Relaxed point defects in Na2BaCuGaSi3 (Pmn21)

Each is one defect in a periodic cell, named by the atoms that it adds and removes. Nearby atoms may have rearranged, and its site needn't be the most stable one. Unless it was free, the lattice is the bulk crystal's, which may come from another functional.

One Cu vacancy (Ba8Cu7Ga8Na16Si24), relaxed in r2SCAN:
63
Lattice="-6.404 0 10.2435 -6.404 0 -10.2435 19.212 -11.4741 0" pbc="T T T"
Ga 0 -3.522 -8.782
Na 3.211 -5.032 -7.777
Na -6.404 -0.759 -7.507
Si -3.227 -2.086 -6.351
Cu 9.606 -9.875 -5.164
Cu 3.21 -4.139 -5.154
Ba 0 -3.316 -5.161
Si 1.969 -6.17 -5.114
Si 4.447 -6.173 -5.066
Si -8.367 -0.431 -5.094
Si -4.441 -0.431 -5.094
Ba 6.404 -9.043 -4.99
Ga 3.178 -7.873 -3.665
Ga 9.63 -7.873 -3.665
Ga -3.183 -2.134 -3.674
Na 0 -6.422 -2.681
Na -6.404 -0.628 -2.656
Na 9.596 -10.772 -2.419
Na 16.02 -10.772 -2.419
Na 6.404 -6.592 -2.388
Na 3.199 -5.018 -2.411
Si 6.404 -9.523 -1.287
Si 12.808 -9.339 -1.25
Si 0 -3.666 -1.228
Si 7.65 -11.088 0.007
Si 17.966 -11.088 0.007
Si 11.557 -10.955 0.019
Si 14.059 -10.955 0.019
Ba 3.33 -8.086 0.046
Ba 9.478 -8.086 0.046
Cu 0 -7.308 -0.045
Si -1.242 -5.29 0.039
Si 1.242 -5.29 0.039
Si 5.179 -5.204 0.015
Si 7.629 -5.204 0.015
Cu 0 -1.635 0.003
Cu -6.404 -1.501 -0.008
Ba -3.226 -2.422 0.089
Ba 3.226 -2.422 0.089
Ga 6.404 -9.389 1.414
Ga 12.808 -9.274 1.46
Ga 0 -3.624 1.492
Na 9.603 -10.76 2.446
Na 16.013 -10.76 2.446
Na 6.404 -6.487 2.538
Na 3.193 -5.032 2.466
Na 0 -6.438 2.738
Na -6.404 -0.622 2.711
Si 3.174 -7.818 3.902
Si 9.634 -7.818 3.902
Si -3.177 -2.086 3.892
Cu 9.606 -9.875 5.079
Ba 6.404 -9.024 5.142
Si 4.435 -6.17 5.13
Cu 3.194 -4.139 5.089
Si -8.373 -0.437 5.124
Si -4.435 -0.437 5.124
Si 1.957 -6.173 5.177
Ba 0 -3.325 5.318
Ga -3.221 -2.134 6.57
Na -6.404 -0.802 7.566
Na 3.205 -5.018 7.833
Si 0 -3.549 9.035
